Relaxed structures: amorphous Sb16Ge15Te62Se7

A learned potential made each cell by melting and quenching, and DFT then relaxed it at 0 K.

A cell of the glass, with its volume free (15 Ge, 16 Sb, 7 Se and 62 Te atoms), relaxed in r2SCAN+rVV10:
100
Lattice="14.9864 0 0 0 14.9864 0 0 0 14.9864" pbc="T T T"
Te 4.861 1.21 0.021
Te 14.063 8.147 0.003
Te 7.486 13.528 0.027
Sb 10.591 0.167 0.059
Te 12.919 1.713 0.099
Te 0.206 10.757 0.453
Ge 3.36 14.085 0.467
Te 0.73 14.212 0.462
Te 5.506 7.323 0.813
Te 8.432 5.202 1.498
Sb 11.22 3.782 1.654
Sb 9.054 11.823 1.674
Te 12.134 12.951 1.775
Te 14.605 4.612 1.945
Sb 1.199 7.175 1.944
Te 11.868 8.331 1.944
Te 4.252 3.3 2.116
Te 7.647 9.421 2.237
Te 2.362 10.046 2.151
Se 4.434 13.027 2.325
Sb 6.458 14.826 2.344
Te 9.403 1.615 2.434
Ge 14.349 14.012 2.706
Sb 1.486 3.4 3.847
Te 3.245 5.653 3.801
Ge 10.859 14.583 3.809
Te 13.566 1.206 3.926
Te 8.276 13.118 4.046
Te 14.525 8.088 4.133
Ge 13.555 5.62 4.291
Te 5.797 10.089 4.257
Se 4.671 1.823 4.413
Sb 2.833 14.925 4.442
Te 11.067 4.606 4.55
Te 0.282 12.472 4.58
Te 6.315 7.486 5.049
Te 11.654 10.822 5.141
Te 8.044 3.936 5.363
Sb 9.34 7.492 5.517
Se 4.43 13.276 5.698
Te 0.112 4.435 6.186
Te 9.207 10.237 6.305
Sb 14.373 14.678 6.33
Ge 1.912 6.598 6.418
Se 1.664 0.892 6.592
Te 10.799 14.455 6.835
Sb 8.226 0.798 6.851
Te 12.125 7.29 7.173
Te 3.581 9.478 7.43
Ge 12.646 9.87 7.359
Te 12.088 2.085 7.525
Te 3.989 5.082 7.481
Te 8.566 5.611 7.538
Te 0.15 10.524 7.624
Ge 4.977 14.131 7.84
Se 5.225 1.548 7.874
Sb 5.643 7.548 8.002
Te 7.439 13.297 8.085
Te 0.676 6.876 9.006
Te 7.431 10.004 9.053
Te 11.413 11.309 9.226
Te 8.82 2.24 9.282
Te 13.278 4.229 9.317
Te 3.14 13.209 9.467
Te 1.634 2.43 9.634
Ge 2.398 8.76 9.666
Sb 11.874 0.332 9.796
Ge 11.581 6.462 9.801
Te 14.534 14.262 9.777
Ge 6.409 1.584 9.998
Te 9.135 7.905 10.032
Ge 14.237 11.561 10.05
Sb 2.637 5.041 10.069
Te 4.464 7.665 10.967
Se 13.102 7.946 10.999
Sb 5.385 10.38 10.99
Te 1.468 10.455 11.392
Te 5.213 3.397 11.49
Te 12.863 2.554 11.578
Sb 11.106 9.628 11.56
Te 6.429 14.482 11.566
Ge 3.857 14.44 11.674
Ge 2.992 1.871 11.781
Ge 10.485 4.018 11.878
Te 7.772 5.813 12.469
Te 11.405 13.518 12.45
Te 0.367 4.942 12.606
Te 8.96 11.796 12.577
Te 13.282 11.533 12.857
Te 9.159 1.998 13.129
Te 6.945 9.803 13.201
Te 1.616 7.281 13.396
Se 3.316 12.819 13.37
Te 1.614 2.765 13.836
Te 11.768 5.356 13.922
Sb 6.944 3.78 14.294
Ge 9.457 6.441 14.395
Te 4.157 5.157 14.638
Te 10.035 8.951 14.886
Te 4.238 9.655 14.961

A cell of the glass, with its volume free (15 Ge, 16 Sb, 7 Se and 62 Te atoms), relaxed in r2SCAN+rVV10:
100
Lattice="14.9653 0 0 0 14.9653 0 0 0 14.9653" pbc="T T T"
Te 13.688 0.304 0.006
Sb 6.093 3.936 0.258
Te 2.962 1.758 0.653
Te 14.881 4.61 0.727
Te 8.288 5.718 0.662
Te 3.925 6.031 0.733
Te 0.255 9.131 0.822
Sb 12.031 8.693 1.068
Sb 14.065 11.738 1.186
Ge 0.041 2.011 1.727
Sb 7.019 12.575 1.699
Te 9.105 9.333 1.845
Sb 6.766 7.746 1.934
Te 2.529 12.883 1.901
Te 12.25 6.129 2.414
Sb 2.717 9.979 2.401
Se 6.26 14.878 2.689
Te 12.408 2.394 2.863
Te 9.013 3.603 3.011
Te 3.085 3.051 3.23
Te 6.211 3.403 3.169
Te 12.493 10.438 3.239
Te 9.514 12.798 3.257
Te 5.643 10.761 3.425
Sb 0.106 6.795 3.687
Te 0.333 14.606 3.939
Sb 9.957 6.634 4.094
Te 12.537 14.898 4.128
Te 2.976 7.292 4.213
Ge 8.03 14.665 4.299
Te 6.979 7.436 4.921
Te 1.572 11.196 4.978
Te 3.004 1.017 5.141
Te 8.301 9.955 5.102
Te 9.315 1.776 5.196
Ge 12.85 3.538 5.27
Sb 4.274 12.473 5.333
Te 0.238 4.586 5.456
Te 4.525 4.554 5.891
Te 10.683 8.858 5.886
Te 14.195 8.404 5.994
Te 10.877 5.013 6.243
Te 6.91 13.797 6.541
Sb 2.124 8.877 6.575
Te 5.344 1.979 6.651
Te 13.428 12.336 6.832
Ge 9.045 12.178 7.11
Te 4.901 10.351 7.173
Sb 14.914 14.811 7.188
Te 12.89 1.955 7.355
Ge 13.316 6.417 7.789
Te 2.958 13.824 8.106
Te 2.972 5.039 8.192
Te 7.71 4.598 8.283
Te 10.13 14.415 8.261
Te 1.488 2.698 8.565
Te 8.228 7.209 8.961
Se 12.139 8.362 9.021
Te 0.846 10.394 9.002
Ge 5.259 12.382 9.016
Ge 12.274 13.155 9.004
Te 8.012 10.932 9.311
Sb 3.693 1.208 9.588
Te 4.52 7.687 9.657
Te 0.324 6.5 9.842
Te 7.699 1.834 9.87
Te 11.407 4.548 10.03
Ge 5.816 3.786 10.14
Te 14.081 14.722 10.068
Ge 10.533 7.026 10.177
Ge 2.779 9.447 10.484
Se 11.745 11.546 10.735
Ge 1.47 12.919 10.893
Te 6.447 14.504 11.027
Sb 9.231 12.72 11.103
Sb 14.347 8.758 11.347
Te 4.131 11.511 11.305
Ge 13.58 5.175 11.384
Se 11.021 0.953 11.863
Te 14.652 2.913 12.049
Te 2.452 0.315 12.058
Te 2.737 4.405 12.156
Te 6.836 5.218 12.231
Sb 9.381 2.955 12.405
Sb 4.359 6.715 12.534
Se 1.827 8.686 12.532
Te 7.658 8.693 12.552
Ge 13.041 13.059 12.557
Te 10.292 7.769 12.695
Se 0.186 11.876 12.799
Se 13.271 6.841 13.04
Te 5.393 0.814 13.307
Te 8.214 11.286 13.344
Ge 12.594 1.981 13.357
Te 7.981 1.53 14.486
Te 11.218 3.846 14.463
Te 11.76 11.611 14.545
Ge 2.298 4.22 14.721
Te 4.367 12.464 14.777
Te 4.497 9.732 14.865

A cell of the glass, with its volume free (15 Ge, 16 Sb, 7 Se and 62 Te atoms), relaxed in r2SCAN+rVV10:
100
Lattice="15.0361 0 0 0 15.0361 0 0 0 15.0361" pbc="T T T"
Te 4.813 0.922 0.172
Sb 12.722 4.276 0.258
Te 9.782 0.278 0.622
Sb 1.438 2.715 0.588
Te 3.658 6.316 1.076
Sb 2.077 12.251 1.127
Te 13.919 2.074 1.641
Te 6.436 2.896 1.662
Sb 6.584 6.19 1.848
Te 7.125 9.047 1.933
Sb 10.54 13.016 2.215
Ge 4.145 14.763 2.443
Te 9.785 5.802 2.488
Te 4.529 12.165 2.629
Te 1.467 14.632 2.611
Te 2.675 4.086 2.821
Ge 7.543 0.348 2.856
Te 11.605 9.228 3.331
Ge 9.142 8.219 3.378
Te 11.259 2.478 3.536
Te 14.656 6.147 3.533
Te 14.934 10.725 3.485
Te 3.696 8.873 3.806
Te 8.301 12.864 3.832
Te 12.329 14.653 3.926
Te 5.282 0.9 4.431
Te 5.695 5.236 4.413
Te 8.754 1.997 4.696
Ge 13.184 12.266 4.866
Te 1.414 2.42 5.005
Ge 12.692 7.278 4.96
Sb 1.077 8.514 5.212
Sb 1.916 12.47 5.16
Te 10.92 5.484 5.508
Ge 0.546 4.765 5.638
Te 8.357 8.665 5.835
Te 11.225 10.876 5.955
Ge 4.51 9.671 6.171
Ge 6.84 6.602 6.268
Sb 9.941 14.802 6.299
Sb 13.233 2.056 6.443
Se 2.322 6.102 6.632
Te 6.057 11.802 6.582
Te 14.721 13.138 6.826
Te 3.566 14.249 7.004
Te 13.677 8.307 7.156
Te 2.173 10.35 7.245
Se 13.941 4.5 7.343
Te 5.128 2.9 7.374
Te 8.076 4.779 7.706
Te 5.168 7.783 7.895
Te 10.893 1.904 7.967
Sb 10.261 6.718 8.064
Te 7.636 14.705 8.057
Sb 2.575 1.744 8.176
Te 11.512 12.729 8.194
Te 14.593 0.826 8.703
Sb 0.86 6.308 8.886
Te 5.401 11.523 9.262
Sb 4.99 4.708 9.486
Sb 2.895 12.995 9.486
Se 11.579 5.016 9.577
Te 9.075 12.864 9.619
Te 7.915 7.016 10.221
Te 2.277 4.12 10.334
Te 3.462 0.524 10.645
Te 2.633 8.174 10.578
Te 8.482 2.668 10.656
Te 11.152 9.467 10.701
Te 14.341 2.626 10.821
Se 14.422 10.485 11.066
Se 15.029 13.662 11.084
Se 14.079 6.674 11.406
Sb 9.815 5.115 11.547
Te 6.053 3.28 11.737
Te 11.211 14.175 11.729
Te 8.608 9.228 11.814
Ge 0.407 8.534 11.929
Ge 11.875 7.393 12.283
Te 7.108 14.004 12.324
Te 5.428 10.552 12.446
Sb 0.587 0.664 12.491
Ge 4.548 7.09 12.466
Ge 0.748 11.897 12.673
Ge 12.132 11.137 13.002
Te 11.619 2.936 13.072
Ge 9.359 13.704 13.558
Se 3.527 5.226 13.791
Te 7.545 5.68 13.762
Te 12.957 0.142 13.884
Te 3.332 13.632 13.937
Te 0.216 4.77 14.116
Te 3.925 9.043 14.267
Ge 5.867 12.507 14.265
Te 12.816 8.814 14.498
Te 0.692 8.951 14.49
Te 9.672 11.292 14.481
Te 8.419 3.138 14.79
Te 14.006 12.645 14.795
Te 9.81 6.924 14.91

A cell of the glass, with its volume free (15 Ge, 16 Sb, 7 Se and 62 Te atoms), relaxed in r2SCAN+rVV10:
100
Lattice="15.1559 0 0 0 15.1559 0 0 0 15.1559" pbc="T T T"
Ge 5.819 9.297 0.029
Se 15.154 5.412 0.195
Te 10.846 5.793 0.416
Te 7.928 0.521 0.459
Sb 14.548 14.839 0.775
Te 3.313 15.07 0.796
Te 11.473 3.067 0.988
Te 5.089 12.906 1.313
Te 10.655 14.969 1.333
Se 0.847 1.854 1.429
Te 7.722 3.077 1.502
Te 15.018 9.376 1.678
Te 10.971 9.493 1.762
Sb 2.131 11.141 2.034
Sb 13.131 11.396 2.016
Te 3.579 3.769 2.211
Te 5.613 5.937 2.322
Sb 12.441 6.952 2.553
Te 5.975 9.882 2.561
Te 7.886 7.892 2.806
Te 0.542 13.305 3.023
Ge 5.662 2.599 3.119
Te 14.272 4.498 3.49
Se 10.394 5.873 3.813
Te 5.618 0.147 3.922
Sb 11.756 2.989 3.921
Te 8.714 12.327 3.911
Te 13.286 0.52 4.048
Te 9.432 0.904 4.638
Sb 10.203 10.053 4.571
Te 6.738 4.444 4.744
Te 2.108 10.435 4.797
Sb 0.463 1.82 5.033
Te 12.56 11.607 5.176
Te 1.854 6.484 5.494
Te 2.307 14.696 5.573
Te 4.625 10.941 5.749
Ge 14.564 5.665 5.811
Te 13.131 7.845 5.845
Ge 10.534 7.054 5.968
Te 7.507 7.598 6.382
Ge 9.194 13.031 6.415
Ge 6.115 0.597 6.492
Te 2.684 3.966 6.569
Ge 5.016 5.101 6.742
Te 4.707 7.757 6.726
Ge 11.059 14.77 6.673
Sb 8.321 2.273 6.863
Te 6.688 13.325 7.337
Te 15.142 13.655 7.301
Te 3.716 1.006 7.589
Te 10.46 4.822 7.55
Te 14.674 1.417 7.718
Te 9.535 10.711 7.737
Te 13.894 4.353 7.895
Sb 12.522 10.541 7.856
Ge 8.178 5.896 8.287
Te 0.441 9.901 8.272
Te 9.53 0.532 8.777
Te 6.286 4.128 8.829
Te 12.717 13.183 8.95
Te 3.664 12.352 9.302
Sb 0.82 12.205 9.825
Te 12.074 7.61 9.909
Sb 14.828 7.135 9.954
Sb 3.271 9.095 10.009
Ge 10.051 12.483 10.217
Te 8.466 7.358 10.406
Te 10.435 3.391 10.591
Te 3.253 6.281 10.554
Te 7.365 11.845 10.694
Sb 1.13 3.193 10.825
Te 14.509 1.055 11.158
Te 3.879 14.264 11.373
Te 7.013 1.437 11.529
Se 5.403 9.291 11.535
Se 14.56 4.986 11.676
Se 10.795 10.633 11.724
Ge 9.737 5.547 11.866
Te 10.808 14.675 12.045
Te 1.83 10.215 12.248
Sb 5.532 6.796 12.288
Te 14.855 8.472 12.552
Sb 6.419 13.962 12.598
Ge 8.676 10.752 12.713
Te 11.738 7.032 12.763
Sb 9.386 2.101 12.952
Se 2.184 3.139 13.235
Ge 1.199 6.06 13.22
Te 13.366 1.906 13.595
Te 8.101 4.702 13.717
Te 5.183 1.201 13.926
Te 7.973 8.441 13.853
Te 4.804 11.461 14.051
Te 1.459 13.87 14.237
Te 13.176 12.161 14.318
Ge 10.939 13.497 14.34
Ge 0.268 3.176 14.693
Te 8.77 12.174 14.894
Te 4.183 7.234 14.956

A cell of the glass, with its volume free (15 Ge, 16 Sb, 7 Se and 62 Te atoms), relaxed in r2SCAN+rVV10:
100
Lattice="15.0623 0 0 0 15.0623 0 0 0 15.0623" pbc="T T T"
Te 11.247 9.381 0.367
Te 1.16 3.534 0.464
Sb 5.076 8.211 0.451
Te 10.049 1.507 0.756
Te 9.57 12.423 0.865
Sb 3.689 4.736 1.1
Te 0.288 9.788 1.064
Se 5.883 1.881 1.167
Ge 9.145 7.797 1.258
Te 10.521 5.507 1.464
Te 13.334 7.902 1.483
Te 8.056 14.68 1.524
Te 5.209 13.165 1.612
Te 2.663 11.858 1.651
Te 13.717 13.546 1.77
Sb 8.067 3.614 1.909
Te 1.535 1.357 2.117
Te 6.479 6.248 2.322
Te 2.619 7.069 2.428
Sb 6.77 10.951 2.689
Ge 11.395 12.643 2.738
Sb 12.425 1.145 2.952
Te 14.732 4.698 3.607
Te 9.059 8.726 3.802
Te 4.122 3.589 4.033
Te 1.489 12.612 4.121
Te 11.785 10.537 4.233
Te 11.415 3.615 4.414
Sb 4.494 6.436 4.448
Te 10.723 14.475 4.413
Te 4.767 9.92 4.465
Te 4.157 14.228 4.541
Te 8.76 2.491 4.717
Sb 1.249 2.576 4.711
Sb 0.446 10.008 4.76
Te 7.89 12.325 4.911
Se 14.147 0.793 5.165
Te 6.468 0.536 5.622
Te 9.308 6.553 5.554
Se 13.155 7.632 5.675
Te 13.628 11.73 5.936
Ge 14.579 5.784 5.97
Ge 12.654 2.271 6.36
Sb 5.96 3.267 6.408
Sb 6.813 10.175 6.417
Te 1.947 6.505 6.817
Te 3.032 0.258 6.97
Te 2.03 9.291 6.995
Te 6.976 6.419 7.338
Ge 11.361 7.213 7.455
Te 10.973 0.874 7.727
Se 10.49 9.568 7.651
Te 14.108 3.94 7.794
Te 0.926 13.744 7.786
Te 3.605 3.396 8.201
Te 5.101 11.29 8.541
Ge 9.88 3.196 8.571
Te 7.353 2.239 8.881
Sb 6.112 13.969 8.91
Te 8.832 13.299 8.96
Te 13.041 12.466 9.15
Te 4.756 5.611 9.536
Ge 11.758 10.104 9.583
Te 8.696 6.422 9.661
Te 13.478 8.127 9.947
Sb 0.493 10.369 10.117
Sb 8.085 10.728 10.179
Te 2.159 12.951 10.167
Se 13.712 1.115 10.35
Sb 11.836 5.117 10.406
Te 2.382 8.296 10.702
Sb 6.983 4.306 10.822
Te 3.477 0.935 11.003
Te 10.436 2.795 11.247
Ge 13.282 14.001 11.314
Te 6.261 8.283 11.363
Ge 4.278 10.042 11.355
Te 14.524 4.86 11.494
Se 10.4 10.379 11.507
Ge 6.265 13.806 11.649
Sb 0.068 1.994 12.357
Te 10.403 6.611 12.386
Se 7.102 11.701 12.394
Te 7.959 0.582 12.535
Te 4.391 3.103 12.539
Ge 12.717 8.491 12.741
Te 14.739 10.597 12.849
Te 11.356 13.512 13.042
Te 4.036 14.094 12.996
Te 0.263 14.05 13.068
Ge 1.435 8.634 13.684
Te 3.835 6.352 13.769
Ge 6.462 2.203 13.936
Ge 10.306 4.294 13.86
Te 14.07 6.351 14.006
Te 7.567 8.356 14.03
Te 3.621 10.408 13.975
Te 7.588 4.585 14.139
Te 13.132 2.184 14.487
Ge 13.176 14.632 14.512

A cell of the glass, with its volume free (15 Ge, 16 Sb, 7 Se and 62 Te atoms), relaxed in r2SCAN+rVV10:
100
Lattice="15.0924 0 0 0 15.0924 0 0 0 15.0924" pbc="T T T"
Te 3.832 4.863 0.429
Te 11.507 2.369 0.583
Sb 10.552 5.469 1.072
Te 4.095 0.556 1.202
Te 7.499 2.304 1.405
Te 13.406 6.147 1.383
Sb 3.676 7.987 1.525
Sb 0.944 1.277 1.628
Te 12.976 10.768 1.647
Te 9.922 8.183 1.84
Te 3.917 10.915 1.786
Te 0.637 11.234 2.042
Te 7.419 5.232 2.266
Ge 13.336 1.621 2.371
Sb 4.548 3.106 2.542
Ge 12.414 8.382 2.457
Te 7.142 11.407 2.649
Te 1.259 7.506 2.934
Se 1.853 3.226 3.088
Te 11.698 14.785 3.225
Te 9.814 11.648 3.421
Te 6.176 7.642 3.639
Te 0.503 14.348 3.739
Te 10.876 4.952 4.026
Te 3.665 14.057 4.005
Te 6.526 13.732 4.125
Te 13.381 3.255 4.556
Te 9.16 2.919 4.819
Sb 0.82 9.97 4.781
Te 3.664 10.21 4.831
Te 13.154 7.876 4.983
Te 4.667 5.831 5.228
Sb 1.788 5.817 5.277
Te 8.862 7.733 5.521
Sb 11.33 1.123 5.622
Te 0.005 1.126 5.817
Sb 3.135 1.594 5.926
Ge 9.215 11.672 5.944
Te 6.072 1.745 6.234
Te 0.142 12.35 6.483
Te 9.083 14.339 6.556
Ge 11.175 8.323 6.686
Te 7.342 9.875 6.687
Sb 3.075 12.45 6.681
Te 1.474 7.81 7.283
Te 11.379 10.956 7.349
Ge 4.121 8.504 7.487
Te 2.73 3.93 7.634
Te 6.127 12.511 7.577
Ge 5.474 4.175 7.718
Te 8.459 5.051 7.829
Sb 13.318 5.073 7.901
Se 3.016 0.101 8.176
Se 11.575 3.129 8.44
Te 12.601 14.304 8.486
Sb 5.566 0.257 8.832
Te 12.008 7.299 8.983
Ge 10.004 14.917 9.013
Te 2.987 10.469 9.175
Te 14.458 10.531 9.204
Te 4.862 6.61 9.426
Te 0.44 2.292 9.477
Te 7.616 7.076 9.513
Ge 13.016 1.552 9.557
Sb 9.407 10.697 9.628
Te 8.334 2.912 9.723
Ge 5.219 11.625 9.867
Te 5.575 2.884 10.238
Te 14.742 4.807 10.309
Se 9.147 13.123 10.431
Se 0.361 13.899 10.688
Se 6.549 9.87 10.957
Sb 13.294 12.254 11.166
Te 14.755 8.539 11.33
Te 4.738 13.709 11.337
Te 11.157 9.82 11.698
Te 12.157 1.21 12.033
Ge 2.051 12.195 11.962
Te 3.459 7.198 12.294
Sb 0.053 0.561 12.597
Te 8.359 0.705 12.685
Ge 5.139 9.151 12.836
Te 11.518 5.565 12.857
Te 7.392 4.691 13.013
Te 14.82 10.704 13.105
Se 7.817 11.736 13.541
Te 4.325 1.533 13.625
Ge 12.695 3.377 13.564
Ge 14.007 6.529 13.712
Te 0.102 4.022 13.934
Ge 6.816 2.327 13.985
Te 4.175 11.302 13.964
Sb 10.141 10.818 14.21
Te 1.959 13.82 14.183
Te 1.796 8.043 14.407
Te 14.27 13.81 14.621
Te 10.971 13.477 14.724
Te 6.695 8.332 14.81
Sb 8.181 13.976 14.846
Ge 6.258 5.759 15.042
